Relaxed point defects in Li2GaInSi2Te2Se6 (P1)

Each is one defect in a periodic cell, named by the atoms that it adds and removes. Nearby atoms may have rearranged, and its site needn't be the most stable one. Unless it was free, the lattice is the bulk crystal's, which may come from another functional.

In in place of one Ga atom (Ga3In5Li8Se24Si8Te8, charge -2), loosely relaxed in r2SCAN+rVV10:
56
Lattice="0.1897 12.0468 0.0046 12.3677 0.0005 -0.0001 -5.7364 5.9609 -10.1345" pbc="T T T"
In -2.369 9.058 -10.06
Li 6.678 12.065 -10.097
Ga 3.656 9.164 -10.047
Ga 3.889 15.12 -10.005
Ga -2.472 15.27 -10.012
Te -4.206 7.506 -8.67
Te 1.986 7.698 -8.663
Se 5.203 10.517 -8.738
Te 2.139 13.664 -8.721
Se -0.874 16.621 -8.733
Se -0.878 10.635 -8.576
Te -4.072 13.728 -8.569
Se 5.326 16.516 -8.617
Si 6.599 9.124 -7.577
Si 0.537 15.238 -7.586
Si 0.488 9.251 -7.392
Si 6.681 15.182 -7.344
Se 5.121 7.724 -6.551
Se 8.091 10.522 -6.573
Se -0.914 13.811 -6.573
Se 1.83 4.548 -6.514
Se -0.963 7.815 -6.346
Se 5.256 13.762 -6.255
Se 7.922 4.52 -6.223
Se 1.937 10.595 -6.248
Li -2.77 2.977 -5.04
Li 3.157 2.977 -4.968
Li 9.475 9.011 -5.048
Li 3.571 9.051 -5.003
In 0.43 6.096 -4.939
In 6.522 6.303 -4.89
In 6.68 11.994 -4.906
In 0.487 12.365 -4.914
Se 1.966 7.679 -3.534
Te -1.238 10.675 -3.511
Se 8.272 13.583 -3.533
Te -1.095 4.431 -3.364
Te 4.787 4.704 -3.434
Se 7.942 7.821 -3.363
Se 1.687 13.98 -3.353
Te 5.383 10.213 -3.31
Si 3.427 12.199 -2.742
Si 9.532 6.217 -2.499
Si 3.246 6.291 -2.27
Si 9.61 12.232 -2.295
Se 4.692 1.523 -1.459
Se 8.163 4.71 -1.329
Se 2.09 10.762 -1.341
Se 1.875 4.851 -1.177
Se 10.908 7.636 -1.239
Se 10.77 1.584 -1.112
Se 8.305 10.768 -1.12
Se 4.615 7.624 -1.035
Li 6.325 5.959 -0.109
Li 0.2 11.896 -0.119
Li 6.329 12.046 -0.132

In in place of one Si atom (Ga4In5Li8Se24Si7Te8, charge -3), loosely relaxed in r2SCAN+rVV10:
56
Lattice="0.1897 12.0468 0.0046 12.3677 0.0005 -0.0001 -5.7364 5.9609 -10.1345" pbc="T T T"
Ga 3.585 9.361 -10.053
Ga 3.902 15.115 -10.056
Ga -2.429 15.196 -10.071
Ga -2.36 8.983 -10.008
Se 5.027 10.781 -8.806
Se -0.879 16.565 -8.758
Te -3.957 7.444 -8.723
Te 1.983 7.745 -8.671
Te -4.111 13.709 -8.721
Te 2.174 13.651 -8.711
Se 5.351 16.537 -8.687
Se -0.953 10.471 -8.643
In 6.619 9.191 -7.56
Si 0.546 15.201 -7.597
Si 0.413 9.166 -7.362
Si 6.73 15.212 -7.424
Se 1.82 4.56 -6.564
Se -0.927 13.777 -6.59
Se 4.909 7.574 -6.507
Se 8.356 10.736 -6.427
Se 5.337 13.787 -6.3
Se 7.936 4.534 -6.247
Se -0.993 7.782 -6.201
Se 1.855 10.547 -6.238
Li 3.202 2.989 -5.081
Li -2.739 3.013 -4.998
Li 3.483 8.95 -4.965
In 0.398 5.986 -4.874
In 6.437 6.308 -4.917
Li 9.467 9.081 -4.915
In 6.827 12.095 -4.914
In 0.455 12.343 -4.915
Te 4.815 4.577 -3.435
Se 1.952 7.532 -3.424
Se 7.741 7.943 -3.423
Te 5.248 10.422 -3.383
Te -1.212 10.757 -3.372
Se 8.269 13.691 -3.417
Se 1.853 13.87 -3.386
Te -0.942 4.233 -3.285
Si 9.447 6.258 -2.725
Si 3.487 12.236 -2.575
Si 3.306 6.146 -2.233
Si 9.597 12.313 -2.196
Se 8.083 4.765 -1.439
Se 10.822 7.672 -1.386
Se 2.118 10.711 -1.412
Se 4.688 1.59 -1.322
Se 4.679 7.571 -1.09
Se 8.266 10.789 -1.116
Se 10.72 1.637 -0.954
Se 2.02 4.697 -1.031
Li 12.302 6.003 -0.245
Li 0.3 11.97 -0.136
Li 6.351 12.072 -0.051
Li 6.325 5.913 -0.042

In in place of one Si atom (Ga4In5Li8Se24Si7Te8, charge -1), relaxed in r2SCAN+rVV10:
56
Lattice="0.1897 12.0468 0.0046 12.3677 0.0005 -0.0001 -5.7364 5.9609 -10.1345" pbc="T T T"
Li 0.538 11.906 -10.112
Li -5.632 12.026 -10.116
Ga -2.467 9.148 -10.003
Ga 3.6 9.11 -9.985
Ga -2.36 15.179 -10.002
Ga 3.927 15.202 -9.986
Se 5.157 10.544 -8.759
Te -4.161 7.666 -8.687
Te 2.189 13.68 -8.741
Se -0.84 16.567 -8.709
Te 2.023 7.58 -8.571
Se -0.996 10.507 -8.632
Te -4.01 13.725 -8.607
Se 5.31 16.646 -8.59
Si 6.566 9.207 -7.569
Si 0.583 15.184 -7.56
Si 0.415 9.134 -7.463
Si 6.733 15.262 -7.464
Se 1.846 4.494 -6.463
Se 5.14 7.782 -6.522
Se 8.037 10.59 -6.509
Se -0.86 13.75 -6.536
Se -1.006 7.742 -6.363
Se 1.882 10.529 -6.403
Se 5.299 13.808 -6.436
Se 7.984 4.555 -6.33
Li 3.416 8.992 -5.075
Li 9.523 9.039 -5.137
Li -2.604 15.006 -5.116
Li 3.515 15.02 -5.069
In 6.579 6.285 -4.958
In 0.503 12.205 -4.964
In 6.693 12.189 -4.961
In 0.414 6.071 -4.949
Se 7.986 7.862 -3.56
Te -1.161 4.417 -3.484
Te 4.858 4.664 -3.489
Se 1.958 7.603 -3.488
Te -1.242 10.664 -3.492
Se 8.266 13.641 -3.501
Se 2.056 13.654 -3.456
Te 4.98 10.644 -3.429
Si 3.313 6.219 -2.293
In 9.49 6.206 -2.298
Si 3.416 12.239 -2.298
Si 9.596 12.237 -2.29
Se 4.613 1.617 -1.177
Se 7.918 4.5 -1.169
Se 1.952 4.734 -1.195
Se 2.047 10.732 -1.238
Se 8.261 10.738 -1.195
Se 10.757 1.592 -1.116
Se 4.706 7.615 -1.138
Se 11.091 7.818 -1.09
Li 0.187 12.004 -0.025
Li 6.4 12.032 -0.042

Si in place of one In atom (Ga8In7Li16Se48Si17Te16, charge +1), relaxed in r2SCAN+rVV10:
112
Lattice="-0.5422 -11.9845 10.1323 12.0151 0.0627 10.1368 -0.1629 12.109 10.1415" pbc="T T T"
Se 1.16 -1.275 3.9
Li 2.996 3.044 5.096
In -0.147 -5.823 5.18
Si -0.066 0.209 5.175
Se 1.355 1.475 6.485
Se 1.407 -4.359 6.656
Te 4.39 -1.401 6.668
Si 2.754 -5.772 7.839
Si 2.766 0.123 7.796
Si 9.036 0.256 7.829
Si 2.915 6.293 7.86
Se 4.089 1.67 8.816
Se 1.383 -7.263 8.92
Se 1.417 -1.315 8.922
Se 7.664 -1.23 8.901
Se 1.524 4.804 8.918
Se 4.14 -4.347 8.964
Li 5.76 0.091 10.025
Ga 2.727 -8.793 10.248
Ga 8.972 -2.772 10.246
Li -0.349 0.065 10.16
Ga 2.848 3.246 10.232
Li -0.224 6.159 10.224
Ga 2.811 -2.797 10.285
Se 4.413 4.594 11.514
Te 1.101 -10.358 11.574
Se 4.208 -7.407 11.576
Te 1.15 -4.288 11.623
Te 7.331 -4.267 11.601
Se 4.3 -1.365 11.564
Se 10.417 -1.31 11.575
Te 1.254 1.74 11.631
Te 7.423 1.701 11.602
Te 1.347 7.934 11.77
Si 5.629 -8.767 12.747
Si 5.718 -2.726 12.748
Si 5.812 3.259 12.739
Si -0.454 -8.843 12.794
Si -0.457 -2.74 12.762
Si 11.78 -2.645 12.803
Si -0.365 3.29 12.764
Se 4.204 -10.175 13.834
Se 7.07 -7.387 13.849
Se 4.298 -4.136 13.837
Se 1.092 4.685 13.828
Se 7.255 4.664 13.809
Se 4.52 7.9 13.803
Se 0.935 -7.424 13.886
Se 10.434 -4.121 13.869
Se 0.99 -1.366 13.859
Se 7.169 -1.354 13.85
Se 4.39 1.875 13.852
Se 10.726 1.722 14.005
Li 8.58 -8.935 15.2
Li 2.522 -2.894 15.208
Li 8.651 -2.902 15.217
Li 2.6 3.137 15.197
Li 8.785 3.132 15.165
Li 2.688 9.108 15.154
In 5.582 -11.787 15.331
In -0.505 -5.765 15.311
In 5.682 -5.753 15.333
In -0.404 0.266 15.33
In 5.778 0.262 15.34
In 5.882 6.285 15.324
Te 10.364 -1.127 16.681
Se 7.121 -10.312 16.818
Te 10.158 -7.317 16.821
Se 1.045 -4.291 16.786
Se 7.242 -4.304 16.837
Se 1.162 1.727 16.799
Se 7.357 1.764 16.778
Te 4.162 4.745 16.845
Te 10.337 4.741 16.823
Se 7.438 7.752 16.81
Te 3.97 -7.282 16.883
Te 4.087 -1.291 16.87
Si 8.759 0.415 17.944
Si 8.637 -5.703 17.98
Si 2.512 0.319 17.972
Si 8.796 6.345 17.981
Se 7.453 -1.18 18.927
Se 1.132 -1.177 19.034
Se 9.894 -10.306 19.077
Se 7.29 -7.175 19.11
Se 10.053 -4.271 19.07
Se 3.897 1.735 19.103
Se 10.136 1.783 19.116
Se 7.431 4.85 19.054
Se 10.182 7.771 19.117
Se 3.736 -4.286 19.165
Li 5.38 -5.906 20.233
Li 5.542 0.087 20.163
Li 5.567 6.134 20.245
Li 11.522 -5.965 20.33
Ga 8.556 -8.786 20.42
Ga 8.711 -2.704 20.367
Ga 2.458 -2.643 20.434
Ga 8.742 3.328 20.416
Te 6.992 -4.171 21.677
Se 3.991 -1.263 21.711
Se 10.145 -1.303 21.73
Te 7.087 1.804 21.735
Se 10.24 4.716 21.727
Se 10.032 -7.471 21.857
Si 5.397 -2.65 22.876
Se 10.123 -4.103 23.949
Se 6.836 -1.294 24.005
Se 10.227 1.952 23.989
Li 8.355 -2.855 25.336
Te 9.896 -1.219 26.977
Li 11.29 0.165 30.35

Si in place of one Ga atom (Ga7In8Li16Se48Si17Te16, charge +1), relaxed in r2SCAN+rVV10:
112
Lattice="-0.5422 -11.9845 10.1323 12.0151 0.0627 10.1368 -0.1629 12.109 10.1415" pbc="T T T"
Si -0.086 -2.786 2.613
Se 1.377 -1.403 3.69
Li 2.837 -2.995 5.085
Li 2.963 3.056 5.098
In -0.139 -5.855 5.188
In -0.023 0.197 5.19
Se 1.398 -4.424 6.742
Te 4.408 -1.366 6.713
Se 1.505 1.666 6.684
Si 2.843 -5.796 7.831
Si 2.865 0.25 7.847
Si 9.047 0.255 7.833
Si 2.958 6.278 7.846
Se 1.495 -1.258 8.9
Se 7.682 -1.239 8.908
Se 1.593 4.787 8.921
Se 1.475 -7.344 8.966
Se 4.175 -4.374 8.989
Se 4.248 1.671 8.972
Li -0.348 0.039 10.105
Li 5.837 0.049 10.113
Si 2.715 -8.801 10.253
Ga 2.809 -2.776 10.264
Ga 8.997 -2.776 10.26
Ga 2.911 3.248 10.269
Te 1.109 -10.249 11.544
Se 4.146 -7.491 11.51
Te 1.158 -4.285 11.597
Te 7.355 -4.281 11.621
Se 4.315 -1.391 11.568
Se 10.485 -1.378 11.589
Te 1.25 1.74 11.601
Te 7.449 1.74 11.615
Se 4.413 4.644 11.574
Te 1.345 7.773 11.597
Si 5.603 -8.857 12.748
Si -0.532 -8.708 12.748
Si -0.365 3.278 12.745
Si 5.826 3.283 12.746
Si 5.715 -2.755 12.755
Si -0.454 -2.747 12.752
Se 7.004 -7.39 13.767
Se 4.275 -4.158 13.834
Se 4.393 1.872 13.823
Se 10.639 1.855 13.766
Se 7.283 4.65 13.844
Se 1.093 4.657 13.83
Se 4.491 7.902 13.849
Se 4.175 -10.221 13.852
Se 0.92 -7.369 13.86
Se 10.521 -4.128 13.864
Se 0.992 -1.367 13.852
Se 7.15 -1.377 13.869
Li 8.573 -8.904 15.17
Li 2.533 -2.877 15.233
Li 8.7 -2.909 15.195
Li 2.598 3.105 15.173
Li 8.823 3.092 15.164
In 5.596 -11.823 15.345
In 5.658 -5.772 15.324
In -0.5 -5.745 15.34
In -0.433 0.25 15.305
In 5.784 0.288 15.328
In 5.899 6.288 15.31
Se 7.145 -10.325 16.79
Se 1.068 -4.29 16.807
Se 7.256 -4.326 16.777
Te 10.252 -1.269 16.821
Se 1.107 1.749 16.791
Se 7.347 1.745 16.805
Te 4.194 4.708 16.814
Te 10.347 4.734 16.838
Se 7.427 7.75 16.811
Te 3.979 -7.32 16.863
Te 10.171 -7.328 16.854
Te 4.09 -1.212 16.926
Si 8.61 -5.716 17.975
Si 2.43 0.339 17.97
Si 8.693 0.322 17.974
Si 8.785 6.336 17.974
Se 7.333 -1.188 19.035
Se 7.421 4.834 19.046
Se 9.889 -10.3 19.089
Se 7.24 -7.2 19.055
Se 3.806 -4.268 19.083
Se 9.985 -4.276 19.09
Se 1.125 -1.166 19.069
Se 10.076 1.736 19.113
Se 10.17 7.759 19.101
Se 3.81 1.808 19.163
Li 5.379 -5.906 20.234
Li 11.561 -5.895 20.231
Li 5.476 0.082 20.227
Li 11.749 6.128 20.25
Li 11.806 12.135 20.23
Li 5.608 6.132 20.262
Ga 8.552 -8.739 20.4
Ga 2.472 -2.718 20.403
Ga 8.65 -2.712 20.406
Ga 8.74 3.312 20.403
Se 10.064 -7.323 21.695
Te 6.984 -4.214 21.737
Se 3.955 -1.314 21.712
Se 10.149 -1.319 21.717
Te 7.075 1.774 21.717
Se 10.223 4.707 21.723
Si 5.373 -2.676 22.89
Se 10.132 -4.094 23.964
Se 6.829 -1.303 23.98
Se 10.214 1.949 23.971
Li 8.346 -2.851 25.333
Te 9.902 -1.228 26.984

Ga in place of one Si atom (Ga9In8Li16Se48Si15Te16, charge -1), relaxed in r2SCAN+rVV10:
112
Lattice="-0.5422 -11.9845 10.1323 12.0151 0.0627 10.1368 -0.1629 12.109 10.1415" pbc="T T T"
Si -0.095 -2.786 2.626
Se 1.336 -1.42 3.738
Li 2.92 3.035 5.046
In -0.134 -5.825 5.191
In -0.024 0.281 5.196
Se 1.435 -4.359 6.649
Se 1.433 1.781 6.631
Te 4.475 -1.418 6.7
Si 2.77 -5.77 7.844
Ga 2.849 0.269 7.841
Si 9.047 0.258 7.835
Si 2.959 6.281 7.848
Se 1.395 -7.277 8.896
Se 1.406 -1.324 8.937
Se 7.679 -1.221 8.926
Se 4.119 -4.355 9.007
Se 4.332 1.769 8.992
Se 1.624 4.8 8.958
Li -0.431 -5.958 10.102
Li -0.332 0.013 10.133
Li 5.797 0.086 10.108
Li -0.253 6.073 10.114
Li 5.915 6.061 10.109
Ga 2.716 -8.794 10.262
Ga 2.738 -2.756 10.268
Ga 9 -2.761 10.263
Ga 2.994 3.248 10.273
Te 1.055 -10.29 11.598
Se 4.222 -7.407 11.572
Te 7.339 -4.265 11.599
Se 4.296 -1.383 11.567
Se 10.5 -1.374 11.578
Te 1.272 1.762 11.581
Te 7.437 1.767 11.614
Se 4.409 4.693 11.646
Te 1.346 7.781 11.606
Te 1.159 -4.311 11.658
Si -0.576 -8.755 12.737
Si 5.715 -2.724 12.741
Si -0.343 3.276 12.747
Si 5.63 -8.772 12.756
Si -0.468 -2.765 12.765
Si 5.837 3.313 12.77
Se 0.875 -7.382 13.831
Se 7.077 -7.385 13.845
Se 4.305 -4.138 13.839
Se 10.495 -4.148 13.835
Se 4.412 1.89 13.843
Se 10.551 1.869 13.784
Se 4.514 7.885 13.813
Se 4.221 -10.175 13.851
Se 0.981 -1.374 13.852
Se 7.172 -1.364 13.852
Se 1.093 4.656 13.856
Se 7.295 4.662 13.891
Li 2.507 -2.912 15.197
Li 8.702 -2.904 15.19
Li 2.616 3.116 15.201
Li 8.815 3.104 15.215
Li 2.755 9.162 15.199
Li 8.873 9.152 15.217
In 5.572 -11.853 15.33
In -0.499 -5.77 15.336
In 5.681 -5.76 15.327
In -0.404 0.255 15.327
In 5.789 0.272 15.329
In 5.881 6.295 15.339
Se 7.158 -10.348 16.763
Te 3.956 -7.304 16.818
Te 10.156 -7.307 16.826
Se 1.056 -4.295 16.807
Se 7.248 -4.294 16.795
Te 4.067 -1.277 16.833
Te 10.25 -1.25 16.786
Se 1.156 1.724 16.802
Se 7.334 1.738 16.819
Te 4.169 4.742 16.844
Se 7.43 7.757 16.827
Te 10.364 4.731 16.87
Si 8.603 -5.705 17.965
Si 2.511 0.317 17.977
Si 8.698 0.314 17.97
Si 8.793 6.339 17.979
Se 7.229 -7.199 19.028
Se 7.333 -1.184 19.044
Se 9.887 -10.299 19.096
Se 3.813 -4.272 19.089
Se 9.995 -4.28 19.081
Se 1.149 -1.177 19.053
Se 3.896 1.74 19.103
Se 10.087 1.72 19.116
Se 7.429 4.844 19.055
Se 10.174 7.765 19.111
Li 5.487 0.111 20.242
Li 5.572 6.138 20.247
Ga 8.546 -8.725 20.393
Ga 2.474 -2.714 20.402
Ga 8.654 -2.719 20.393
Ga 8.751 3.305 20.401
Se 10.048 -7.321 21.684
Te 6.995 -4.228 21.714
Se 3.974 -1.322 21.707
Se 10.133 -1.337 21.73
Te 7.086 1.811 21.739
Se 10.244 4.702 21.718
Si 5.399 -2.685 22.875
Se 6.85 -1.303 23.948
Se 10.114 -4.089 24.007
Se 10.238 1.941 23.976
Li 8.438 3.174 25.327
Te 9.908 -1.225 26.989
Li 11.308 0.181 30.381
